Relaxed structures from a DFT study of interstitial H in amorphous InGaZnO4 of low density (5.24 g/cm³)

They can include metastable forms and reference structures, such as a clean host or a free molecule. Learned potentials proposed many of the starting structures, and made any amorphous part.

A periodic cell (24 Ga, 1 H, 24 In, 96 O and 24 Zn atoms, charge +1), relaxed in r2SCAN:
169
Lattice="13.1922 0 0 0 13.1922 0 0 0 13.1922" pbc="T T T"
O 3.646 1.823 0.063
O 11.487 2.682 0.345
O 9.897 6.763 0.373
O 6.15 8.262 0.391
In 11.562 0.502 0.544
Ga 8.183 0.739 0.459
O 12.246 11.708 0.462
O 2.694 12.606 0.557
Zn 12.931 3.947 0.755
O 7.195 5.355 0.903
O 0.483 0.816 1.003
Ga 9.902 3.349 1.087
O 12.877 5.914 1.204
O 8.498 2.261 1.432
Zn 7.221 11.138 1.399
O 1.404 9.791 1.519
In 0.952 11.855 1.493
Zn 4.397 6.247 1.716
O 5.367 12.101 1.701
O 3.29 4.595 1.757
O 8.233 12.743 1.884
In 4.041 0.554 1.965
O 2.673 7.287 1.997
In 10.891 6.484 2.169
Zn 5.93 8.578 2.292
Zn 1.02 2.104 2.353
O 10.293 4.476 2.478
In 1.482 5.646 2.453
O 10.984 0.428 2.593
Ga 7.447 5.876 2.609
O 4.24 9.516 2.613
O 0.415 3.852 2.787
Ga 2.516 8.946 2.772
O 5.483 1.917 2.932
Zn 7.351 2.47 2.943
O 7.16 9.941 2.946
O 2.775 1.844 2.994
O 5.779 6.705 2.984
Zn 4.067 3.334 3.053
O 8.897 6.934 3.128
O 0.174 11.937 3.41
Ga 9.323 13.182 3.364
O 3.211 12.382 3.524
H 6.622 13.051 3.456
O 7.228 4.299 3.562
O 11.927 7.571 3.634
In 4.859 11.154 3.664
Ga 12.305 0.157 3.88
Zn 8.324 8.672 3.938
O 0.39 1.457 4.198
O 8.621 1.467 4.255
O 6.21 12.813 4.304
Zn 10.047 4.602 4.376
O 1.331 6.238 4.45
O 1.811 9.271 4.455
O 9.237 11.729 4.513
O 4.179 4.357 4.647
Zn 11.432 9.061 4.623
In 2.274 0.53 4.789
Zn 5.05 6.048 4.753
Zn 5.428 1.411 4.922
In 0.061 3.43 4.946
O 11.863 4.986 4.941
Ga 12.773 6.536 4.932
Zn 0.773 10.839 4.923
O 4.261 7.699 5.343
O 9.693 9.158 5.333
O 11.319 0.141 5.373
Ga 7.21 4.154 5.384
O 7.227 8.1 5.444
O 5.566 10.485 5.535
In 7.445 11.406 5.514
In 2.266 7.659 5.71
O 3.724 1.626 5.762
O 8.901 4.775 5.8
O 12.259 10.28 5.803
O 6.721 2.498 5.944
Zn 10.7 11.552 5.865
Ga 5.622 8.704 6.019
Ga 8.25 1.459 6.096
Ga 3.469 3.458 6.095
O 1.419 12.283 6.083
O 1.676 3.81 6.196
O 6.332 5.561 6.193
Zn 8.098 6.543 6.205
O 0.074 7.458 6.504
O 12.434 2.751 6.793
O 7.676 13.063 6.776
Ga 9.329 9.03 7.129
In 11.378 1.107 7.206
O 9.454 2.166 7.353
O 8.007 10.368 7.418
Zn 12.467 9.142 7.513
O 4.355 3.893 7.607
O 9.03 7.31 7.685
O 10.449 12.437 7.735
O 2.549 7.156 7.78
Zn 0.67 3.417 7.858
O 5.553 8.618 7.89
Ga 1.207 12.176 7.873
Zn 5.997 4.837 7.967
Ga 0.821 6.675 8.126
O 10.682 9.644 8.242
Zn 8.507 12.32 8.3
O 13.069 0.199 8.529
O 0.333 10.632 8.529
Ga 9.175 3.408 8.731
Ga 6.83 9.663 8.718
O 7.739 4.586 8.782
O 2.735 12.521 8.797
O 0.204 5.148 8.858
In 4.154 7.68 9.163
O 13.047 7.88 9.153
In 11.651 11.559 9.178
O 1.828 2.785 9.25
O 10.301 4.785 9.485
O 4.981 5.728 9.473
In 8.773 6.383 9.534
In 3.754 3.819 9.558
O 3.043 9.442 9.643
O 6.059 11.065 9.572
Zn 2.687 1.036 9.687
O 7.968 8.78 9.849
In 4.025 11.277 9.794
O 4.385 1.862 9.945
Zn 11.871 6.19 9.872
Zn 9.905 9.286 10.118
O 9.536 2.273 10.22
In 1.014 9.267 10.183
O 8.536 12.494 10.176
Ga 12.991 0.941 10.285
O 12.463 2.664 10.443
O 10.426 7.342 10.603
O 11.538 10.236 10.741
O 11.475 13.135 10.675
Ga 9.697 0.544 10.841
In 0.825 4.027 10.805
O 2.687 4.842 11.042
O 5.353 7.994 10.974
O 1.368 0.661 11.205
Zn 6.848 12.131 11.171
In 10.852 3.663 11.269
In 5.748 5.701 11.448
O 7.733 6.366 11.42
O 4.61 12.514 11.392
O 12.437 5.265 11.6
In 5.194 1.588 11.773
O 5.191 3.747 11.879
O 1.413 7.804 11.904
In 7.255 8.932 11.901
O 0.884 10.479 11.908
O 9.238 9.387 12.198
O 6.897 0.64 12.378
Ga 10.415 8.035 12.373
Ga 12.248 10.385 12.409
O 9.747 0.523 12.695
O 9.431 4.145 12.666
Zn 13.123 6.846 12.676
Ga 4.563 8.059 12.654
O 6.63 10.853 12.689
O 3.563 9.568 12.787
Ga 1.874 1.163 12.904
O 1.298 3.184 12.897
In 3.334 4.08 12.91
O 4.3 6.255 12.943
Ga 8.514 5.69 12.956
O 12.036 8.598 13.005
Ga 1.755 9.225 13.001
In 4.488 11.4 13.144

A periodic cell (24 Ga, 1 H, 24 In, 96 O and 24 Zn atoms, charge +1), relaxed in HSE06:
169
Lattice="13.1922 0 0 0 13.1922 0 0 0 13.1922" pbc="T T T"
O 3.646 1.811 0.069
O 9.927 6.715 0.343
O 11.497 2.664 0.401
O 6.123 8.282 0.363
O 12.254 11.714 0.443
Ga 8.191 0.748 0.455
In 11.559 0.498 0.57
O 2.686 12.604 0.573
Zn 12.938 3.936 0.776
O 7.212 5.363 0.887
O 0.482 0.813 1.007
Ga 9.914 3.348 1.098
O 12.889 5.906 1.212
O 8.505 2.264 1.431
Zn 7.22 11.146 1.388
O 1.408 9.8 1.503
In 0.939 11.855 1.481
O 3.282 4.596 1.749
Zn 4.378 6.254 1.694
O 5.35 12.097 1.689
O 8.239 12.748 1.876
In 4.041 0.544 1.979
O 2.656 7.283 2.01
In 10.872 6.478 2.159
Zn 5.915 8.576 2.27
Zn 1.03 2.09 2.368
O 10.296 4.481 2.486
In 1.48 5.641 2.461
O 10.99 0.388 2.609
Ga 7.445 5.88 2.591
O 4.231 9.511 2.634
O 0.436 3.844 2.806
Ga 2.507 8.947 2.764
O 5.484 1.911 2.933
Zn 7.35 2.474 2.936
O 7.15 9.932 2.916
O 2.783 1.829 2.999
O 5.773 6.698 2.96
Zn 4.06 3.332 3.052
O 8.886 6.955 3.078
O 0.198 11.936 3.403
Ga 9.319 13.165 3.367
H 6.631 13.049 3.461
O 7.235 4.308 3.551
O 3.255 12.393 3.554
O 11.899 7.525 3.651
In 4.877 11.145 3.653
Ga 12.319 0.141 3.887
Zn 8.309 8.673 3.93
O 0.404 1.439 4.21
O 8.631 1.455 4.254
O 6.216 12.807 4.3
Zn 10.089 4.589 4.395
O 1.334 6.245 4.449
O 1.809 9.257 4.451
O 9.219 11.728 4.533
O 4.175 4.358 4.645
Zn 11.411 9.033 4.624
Zn 5.062 6.05 4.747
In 2.289 0.515 4.8
Zn 5.431 1.408 4.923
Ga 12.78 6.513 4.938
Zn 0.776 10.832 4.925
In 0.084 3.405 4.957
O 11.895 4.952 4.973
O 9.68 9.133 5.344
O 11.342 0.117 5.381
Ga 7.224 4.163 5.368
O 4.262 7.689 5.368
O 7.209 8.079 5.423
O 5.584 10.483 5.519
In 7.433 11.436 5.542
In 2.271 7.656 5.699
O 3.722 1.627 5.756
O 8.904 4.795 5.781
O 12.255 10.26 5.784
O 6.74 2.505 5.922
Zn 10.702 11.539 5.869
Ga 5.624 8.707 6.015
Ga 8.259 1.465 6.09
Ga 3.473 3.456 6.09
O 1.431 12.274 6.09
O 1.682 3.805 6.199
O 6.332 5.542 6.195
Zn 8.083 6.546 6.223
O 0.072 7.447 6.502
O 12.452 2.719 6.79
O 7.672 13.084 6.787
Ga 9.318 9.03 7.138
In 11.389 1.091 7.197
O 9.473 2.16 7.342
O 8.008 10.376 7.416
Zn 12.467 9.152 7.514
O 4.349 3.877 7.61
O 8.962 7.332 7.726
O 10.462 12.434 7.743
O 2.547 7.181 7.774
Zn 0.665 3.433 7.861
O 5.561 8.637 7.886
Ga 1.207 12.184 7.879
Zn 5.996 4.815 7.969
Ga 0.824 6.687 8.118
O 10.68 9.637 8.234
Zn 8.518 12.34 8.305
O 13.074 0.204 8.532
O 0.328 10.644 8.546
Ga 9.182 3.388 8.727
Ga 6.823 9.695 8.72
O 7.752 4.562 8.765
O 2.734 12.532 8.798
O 0.22 5.164 8.859
In 4.173 7.685 9.14
O 13.068 7.894 9.154
In 11.654 11.562 9.186
O 1.815 2.787 9.259
In 3.724 3.824 9.54
O 10.308 4.776 9.474
O 4.966 5.721 9.473
In 8.783 6.34 9.536
O 6.042 11.113 9.528
O 3.067 9.45 9.634
Zn 2.699 1.041 9.71
In 4.026 11.294 9.777
Zn 11.883 6.203 9.877
O 7.944 8.86 9.889
O 4.38 1.901 9.989
Zn 9.878 9.285 10.119
O 9.549 2.277 10.219
In 1.059 9.253 10.169
O 8.52 12.537 10.178
Ga 12.995 0.947 10.285
O 12.47 2.666 10.481
O 10.408 7.342 10.593
O 11.475 13.152 10.651
Ga 9.705 0.551 10.848
In 0.827 4.024 10.819
O 11.439 10.294 10.764
O 5.345 7.99 10.952
O 2.692 4.808 11.053
O 1.365 0.67 11.213
Zn 6.824 12.162 11.156
In 10.856 3.674 11.252
In 5.729 5.704 11.445
O 7.727 6.305 11.388
O 4.597 12.514 11.382
O 12.447 5.269 11.588
In 5.207 1.632 11.8
O 1.42 7.813 11.906
In 7.239 8.97 11.913
O 0.853 10.463 11.871
O 5.21 3.764 11.951
O 9.209 9.351 12.266
O 6.891 0.665 12.388
Ga 10.402 8.022 12.371
Ga 12.226 10.383 12.395
Ga 4.546 8.074 12.62
O 9.76 0.527 12.701
O 9.459 4.126 12.665
Zn 13.13 6.848 12.688
O 6.615 10.877 12.674
O 3.556 9.588 12.776
Ga 1.874 1.163 12.912
O 1.306 3.181 12.909
In 3.334 4.067 12.918
Ga 8.521 5.665 12.93
O 4.289 6.276 12.923
O 12.025 8.596 12.978
Ga 1.75 9.246 12.984
In 4.478 11.418 13.13

A periodic cell (24 Ga, 24 In, 96 O and 24 Zn atoms), relaxed in r2SCAN:
168
Lattice="13.1922 0 0 0 13.1922 0 0 0 13.1922" pbc="T T T"
O 3.65 1.835 0.042
Ga 8.202 0.736 0.438
O 11.492 2.684 0.364
O 9.928 6.741 0.356
O 6.129 8.264 0.394
O 12.286 11.714 0.473
O 2.692 12.625 0.517
In 11.56 0.49 0.58
Zn 12.93 3.953 0.768
O 7.196 5.381 0.892
O 0.486 0.821 1.013
Ga 9.893 3.328 1.098
O 12.889 5.922 1.21
O 8.483 2.247 1.44
Zn 7.2 11.168 1.424
O 1.427 9.808 1.53
In 1.005 11.881 1.553
O 5.36 12.117 1.647
Zn 4.407 6.252 1.712
O 3.284 4.609 1.75
O 8.342 12.687 1.79
In 4.08 0.573 1.957
O 2.698 7.311 2.025
In 10.887 6.481 2.176
Zn 1.017 2.118 2.348
Zn 5.92 8.598 2.304
O 10.305 4.466 2.475
In 1.494 5.664 2.459
O 10.949 0.428 2.614
Ga 7.453 5.875 2.608
O 4.264 9.569 2.67
O 0.423 3.866 2.796
Ga 2.549 8.98 2.792
O 5.457 1.96 2.898
O 7.202 9.909 2.903
O 2.773 1.847 2.969
Zn 7.329 2.404 2.97
O 5.786 6.705 2.981
Zn 4.066 3.343 3.054
O 8.91 6.929 3.121
O 0.112 11.912 3.418
O 3.096 12.35 3.421
Ga 9.249 13.153 3.36
O 7.253 4.283 3.541
O 11.94 7.568 3.632
In 4.872 11.256 3.688
Ga 12.275 0.159 3.884
Zn 8.337 8.699 3.938
O 0.379 1.452 4.186
O 8.644 1.477 4.265
Zn 10.041 4.583 4.367
O 6.114 12.789 4.375
O 1.326 6.234 4.459
O 1.794 9.266 4.463
O 4.132 4.388 4.632
Zn 11.463 9.065 4.623
O 9.179 11.738 4.557
Zn 5.059 6.042 4.744
In 2.281 0.528 4.751
Zn 5.453 1.292 4.917
In 0.065 3.425 4.948
O 11.858 4.978 4.946
Ga 12.767 6.528 4.936
Zn 0.767 10.846 4.927
O 9.721 9.124 5.325
O 11.336 0.123 5.403
Ga 7.21 4.144 5.361
O 4.259 7.667 5.366
O 7.237 8.066 5.421
In 7.319 11.538 5.534
O 5.525 10.434 5.562
O 3.72 1.632 5.724
In 2.268 7.655 5.709
O 8.903 4.764 5.796
O 12.254 10.288 5.819
O 6.706 2.499 5.928
Zn 10.66 11.549 5.861
Ga 5.636 8.677 6.01
Ga 8.245 1.478 6.102
Ga 3.473 3.45 6.076
O 1.444 12.284 6.073
O 1.676 3.809 6.2
O 6.336 5.546 6.182
Zn 8.111 6.531 6.196
O 0.064 7.452 6.51
O 12.438 2.75 6.797
O 7.683 13.119 6.856
Ga 9.32 9.043 7.112
In 11.375 1.108 7.214
O 9.471 2.195 7.34
O 8.006 10.38 7.411
Zn 12.462 9.144 7.514
O 4.348 3.895 7.595
O 9.02 7.322 7.683
O 10.457 12.435 7.749
O 2.543 7.156 7.786
Zn 0.675 3.416 7.859
O 5.588 8.571 7.892
Ga 1.214 12.183 7.86
Zn 6.001 4.824 7.954
Ga 0.816 6.674 8.128
O 10.675 9.641 8.244
Zn 8.527 12.287 8.314
O 13.083 0.207 8.521
O 0.344 10.634 8.528
Ga 9.183 3.418 8.724
Ga 6.84 9.653 8.706
O 7.744 4.592 8.777
O 2.738 12.526 8.792
O 0.201 5.149 8.864
In 4.166 7.671 9.153
O 13.053 7.885 9.159
In 11.662 11.552 9.177
O 1.826 2.785 9.255
In 3.751 3.825 9.548
O 10.301 4.792 9.497
O 4.988 5.716 9.47
In 8.772 6.396 9.531
O 3.059 9.441 9.63
O 6.067 11.06 9.555
Zn 2.697 1.037 9.692
In 4.039 11.281 9.769
O 4.392 1.873 9.938
Zn 11.87 6.186 9.88
O 7.968 8.782 9.861
Zn 9.9 9.294 10.122
O 9.543 2.273 10.205
In 1.035 9.262 10.18
O 8.559 12.472 10.194
Ga 12.999 0.943 10.278
O 12.462 2.664 10.445
O 10.433 7.35 10.601
O 11.487 13.133 10.656
Ga 9.712 0.544 10.829
In 0.825 4.022 10.816
O 11.528 10.247 10.754
O 2.689 4.842 11.039
O 5.349 7.982 10.972
O 1.373 0.668 11.2
Zn 6.858 12.127 11.165
In 10.85 3.654 11.279
O 7.74 6.358 11.417
O 4.616 12.526 11.363
In 5.752 5.705 11.45
O 12.438 5.265 11.607
In 5.206 1.595 11.766
O 5.2 3.752 11.881
O 1.423 7.806 11.918
In 7.25 8.939 11.915
O 0.892 10.477 11.893
O 9.236 9.376 12.212
O 6.92 0.65 12.348
Ga 10.426 8.038 12.374
Ga 12.262 10.4 12.415
Ga 4.552 8.058 12.649
O 9.778 0.573 12.676
O 9.419 4.123 12.671
Zn 13.129 6.848 12.682
O 6.621 10.854 12.671
O 3.56 9.572 12.781
Ga 1.883 1.144 12.908
O 1.294 3.19 12.9
In 3.335 4.077 12.91
O 4.293 6.253 12.938
Ga 8.525 5.684 12.951
O 12.046 8.606 13.004
Ga 1.753 9.239 13.01
In 4.483 11.41 13.116

A periodic cell (24 Ga, 24 In, 96 O and 24 Zn atoms), relaxed in HSE06:
168
Lattice="13.1922 0 0 0 13.1922 0 0 0 13.1922" pbc="T T T"
O 3.649 1.821 0.049
O 9.947 6.703 0.333
Ga 8.21 0.746 0.432
O 11.5 2.666 0.419
O 6.108 8.286 0.366
O 12.283 11.718 0.452
O 2.679 12.621 0.535
In 11.554 0.488 0.602
Zn 12.937 3.942 0.788
O 7.213 5.386 0.879
O 0.481 0.817 1.012
Ga 9.905 3.33 1.108
O 12.899 5.915 1.218
O 8.489 2.254 1.434
Zn 7.197 11.182 1.421
O 1.432 9.815 1.514
In 0.978 11.876 1.527
O 5.342 12.112 1.638
O 3.276 4.612 1.743
Zn 4.39 6.26 1.692
O 8.345 12.698 1.784
In 4.08 0.561 1.977
O 2.683 7.309 2.036
In 10.868 6.476 2.167
Zn 5.908 8.601 2.283
Zn 1.026 2.103 2.359
O 10.309 4.472 2.483
In 1.494 5.66 2.465
O 10.956 0.391 2.627
Ga 7.45 5.878 2.593
O 4.258 9.568 2.691
O 0.444 3.859 2.812
Ga 2.545 8.983 2.784
O 5.457 1.953 2.899
O 7.199 9.901 2.878
O 2.779 1.835 2.973
Zn 7.329 2.412 2.961
O 5.78 6.701 2.958
Zn 4.061 3.34 3.053
O 8.901 6.943 3.079
O 0.142 11.917 3.408
Ga 9.247 13.14 3.362
O 7.255 4.292 3.533
O 3.143 12.364 3.459
O 11.91 7.527 3.646
In 4.89 11.249 3.69
Ga 12.291 0.145 3.889
Zn 8.32 8.691 3.933
O 0.392 1.438 4.196
O 8.653 1.467 4.261
Zn 10.083 4.573 4.387
O 6.121 12.778 4.38
O 1.329 6.244 4.455
O 1.798 9.258 4.46
O 4.131 4.388 4.631
Zn 11.433 9.037 4.625
O 9.171 11.738 4.571
Zn 5.071 6.044 4.739
In 2.293 0.517 4.763
Zn 5.457 1.286 4.917
Ga 12.775 6.509 4.939
Zn 0.77 10.841 4.928
In 0.088 3.403 4.956
O 11.89 4.949 4.974
Ga 7.225 4.148 5.348
O 9.702 9.1 5.34
O 11.36 0.105 5.407
O 4.261 7.656 5.392
O 7.214 8.039 5.4
O 5.546 10.431 5.554
In 7.317 11.555 5.552
O 3.72 1.632 5.719
In 2.273 7.654 5.699
O 8.906 4.781 5.779
O 12.25 10.269 5.797
O 6.728 2.501 5.909
Zn 10.665 11.543 5.864
Ga 5.637 8.678 6.009
Ga 8.256 1.479 6.094
Ga 3.478 3.448 6.07
O 1.449 12.278 6.081
O 1.683 3.804 6.201
O 6.337 5.524 6.185
Zn 8.095 6.531 6.214
O 0.062 7.444 6.506
O 12.456 2.722 6.794
O 7.689 13.131 6.858
Ga 9.311 9.041 7.125
In 11.388 1.095 7.204
O 9.489 2.188 7.33
O 8.006 10.385 7.414
Zn 12.461 9.155 7.513
O 4.343 3.875 7.599
O 8.959 7.339 7.722
O 2.541 7.183 7.781
O 10.474 12.434 7.756
Zn 0.671 3.433 7.86
O 5.593 8.589 7.891
Ga 1.214 12.191 7.867
Zn 5.999 4.801 7.956
Ga 0.818 6.688 8.119
O 10.674 9.635 8.238
Zn 8.539 12.303 8.315
O 13.09 0.213 8.525
O 0.34 10.647 8.543
Ga 9.189 3.399 8.718
Ga 6.832 9.681 8.709
O 7.756 4.568 8.762
O 2.739 12.536 8.791
O 0.218 5.165 8.863
In 4.181 7.675 9.132
O 13.071 7.9 9.158
In 11.666 11.556 9.185
O 1.813 2.787 9.264
In 3.721 3.828 9.53
O 10.308 4.783 9.483
O 4.971 5.709 9.469
In 8.78 6.353 9.533
O 6.05 11.101 9.518
O 3.078 9.449 9.626
Zn 2.709 1.041 9.712
In 4.038 11.295 9.756
Zn 11.882 6.196 9.881
O 7.944 8.852 9.898
O 4.387 1.91 9.981
Zn 9.877 9.29 10.123
O 9.555 2.278 10.204
In 1.073 9.252 10.168
O 8.543 12.515 10.191
Ga 13.004 0.95 10.279
O 12.469 2.666 10.482
O 10.415 7.346 10.592
O 11.487 13.149 10.633
Ga 9.72 0.551 10.834
In 0.828 4.018 10.832
O 11.441 10.297 10.772
O 5.341 7.978 10.951
O 2.694 4.807 11.051
O 1.371 0.677 11.207
Zn 6.835 12.159 11.15
In 10.852 3.667 11.258
In 5.731 5.707 11.445
O 7.733 6.296 11.385
O 4.599 12.524 11.356
O 12.447 5.269 11.593
In 5.216 1.637 11.793
O 1.427 7.817 11.919
In 7.237 8.98 11.926
O 0.86 10.461 11.863
O 5.217 3.768 11.953
O 9.212 9.345 12.265
O 6.912 0.675 12.357
Ga 10.411 8.024 12.37
Ga 12.237 10.394 12.401
Ga 4.54 8.073 12.617
O 9.789 0.574 12.68
O 9.453 4.113 12.671
Zn 13.134 6.85 12.693
O 6.608 10.88 12.658
O 3.555 9.59 12.771
Ga 1.884 1.137 12.916
O 1.301 3.188 12.911
In 3.334 4.061 12.919
Ga 8.53 5.662 12.928
O 4.284 6.275 12.92
O 12.033 8.602 12.979
Ga 1.75 9.256 12.994
In 4.473 11.427 13.106

A periodic cell (24 Ga, 1 H, 24 In, 96 O and 24 Zn atoms, charge +1), relaxed in r2SCAN:
169
Lattice="13.1922 0 0 0 13.1922 0 0 0 13.1922" pbc="T T T"
O 3.648 1.836 0.061
O 11.479 2.692 0.332
O 9.945 6.754 0.327
O 6.012 8.285 0.402
O 12.31 11.716 0.438
Ga 8.199 0.726 0.456
O 2.687 12.626 0.522
In 11.568 0.488 0.587
Zn 12.934 3.943 0.78
O 7.173 5.438 0.875
O 0.484 0.832 1.025
Ga 9.886 3.334 1.096
O 12.906 5.926 1.187
O 8.484 2.247 1.442
O 1.402 9.82 1.491
Zn 7.177 11.173 1.483
In 1.012 11.901 1.582
Zn 4.42 6.249 1.721
O 5.343 12.104 1.675
O 3.291 4.608 1.764
O 8.334 12.681 1.813
In 4.079 0.573 1.974
O 2.702 7.312 2
In 10.905 6.485 2.158
Zn 5.886 8.604 2.32
Zn 1.028 2.119 2.366
O 10.321 4.474 2.461
In 1.504 5.663 2.455
O 10.946 0.425 2.617
Ga 7.452 5.876 2.607
O 4.235 9.581 2.669
O 0.418 3.869 2.791
Ga 2.522 8.98 2.755
O 5.462 1.958 2.91
O 7.199 9.874 2.916
O 2.78 1.848 2.993
Zn 7.333 2.389 2.978
O 5.79 6.708 3.005
Zn 4.074 3.343 3.06
O 8.921 6.914 3.107
O 0.082 11.9 3.419
O 3.043 12.342 3.427
Ga 9.256 13.14 3.38
O 7.28 4.28 3.532
O 11.984 7.58 3.586
In 4.817 11.249 3.729
Ga 12.268 0.159 3.894
Zn 8.358 8.679 3.924
O 0.374 1.45 4.195
O 8.634 1.461 4.274
Zn 10.05 4.622 4.355
O 1.8 9.266 4.443
O 6.062 12.783 4.396
O 1.358 6.25 4.453
O 4.151 4.379 4.643
Zn 11.528 9.097 4.561
O 9.168 11.725 4.58
In 2.278 0.539 4.778
Zn 5.058 6.033 4.763
Zn 5.453 1.308 4.935
In 0.049 3.428 4.949
O 11.868 5.005 4.935
Ga 12.794 6.546 4.909
Zn 0.801 10.863 4.916
O 9.784 9.075 5.26
O 11.313 0.124 5.404
Ga 7.232 4.15 5.352
O 4.31 7.662 5.431
O 7.353 8.131 5.534
In 7.298 11.555 5.543
O 5.528 10.417 5.577
O 3.721 1.633 5.748
In 2.302 7.671 5.7
O 8.923 4.774 5.8
O 12.279 10.311 5.785
O 6.718 2.513 5.936
Zn 10.665 11.542 5.873
Ga 8.248 1.477 6.11
Ga 3.465 3.452 6.08
Ga 5.695 8.673 6.057
O 1.444 12.282 6.095
O 1.668 3.812 6.19
O 6.362 5.552 6.188
Zn 8.133 6.511 6.256
O 0.08 7.467 6.492
O 12.431 2.75 6.796
O 7.671 13.125 6.87
Ga 9.265 9.021 7.002
In 11.391 1.093 7.22
O 9.483 2.17 7.353
Zn 12.49 9.154 7.444
O 8.028 10.39 7.425
O 4.335 3.915 7.596
O 2.533 7.179 7.791
O 8.958 7.363 7.788
O 10.465 12.422 7.769
Zn 0.68 3.4 7.85
Zn 6.01 4.79 7.946
O 5.675 8.556 7.94
Ga 1.188 12.176 7.88
Ga 0.805 6.663 8.101
O 10.694 9.619 8.114
Zn 8.533 12.311 8.325
O 13.074 0.207 8.531
O 0.299 10.624 8.566
Ga 9.202 3.365 8.746
Ga 6.883 9.694 8.747
O 7.75 4.527 8.783
O 0.202 5.138 8.843
O 2.713 12.519 8.81
In 4.202 7.647 9.123
O 1.832 2.781 9.249
O 13.029 7.864 9.158
In 11.626 11.53 9.224
O 10.308 4.772 9.52
O 5.027 5.704 9.476
In 3.758 3.822 9.552
In 8.752 6.285 9.553
O 3.112 9.438 9.572
O 6.066 11.097 9.551
Zn 2.702 1.038 9.693
Zn 9.96 9.121 9.827
In 4.043 11.3 9.768
Zn 11.878 6.148 9.862
O 4.396 1.874 9.952
O 8.012 8.961 10.015
In 1.127 9.186 10.109
O 9.566 2.255 10.236
O 8.558 12.476 10.208
Ga 13.011 0.94 10.285
O 12.468 2.662 10.44
O 10.398 7.354 10.604
O 11.511 13.12 10.688
In 0.835 4.013 10.808
Ga 9.726 0.524 10.852
O 11.131 10.338 10.877
O 2.693 4.842 11.037
O 5.306 7.969 10.99
O 1.383 0.672 11.207
Zn 6.837 12.156 11.163
In 10.87 3.629 11.319
O 7.728 6.411 11.425
O 4.623 12.526 11.377
In 5.737 5.705 11.48
O 12.447 5.277 11.588
In 5.205 1.603 11.785
O 0.823 10.462 11.754
O 5.201 3.754 11.905
O 1.473 7.814 11.906
In 7.117 8.933 11.934
Ga 10.476 8.025 12.341
H 9.379 10.166 12.285
O 6.915 0.653 12.369
Ga 12.241 10.432 12.352
Ga 4.434 8.045 12.645
O 9.776 0.521 12.699
O 9.404 4.136 12.668
Zn -0.001 6.829 12.662
O 9.138 9.306 12.661
O 3.516 9.615 12.718
O 6.651 10.87 12.686
Ga 1.884 1.145 12.916
O 1.291 3.193 12.898
In 3.327 4.074 12.92
O 4.259 6.237 12.946
O 12.079 8.624 12.924
Ga 8.526 5.701 12.953
Ga 1.705 9.3 12.958
In 4.485 11.414 13.131
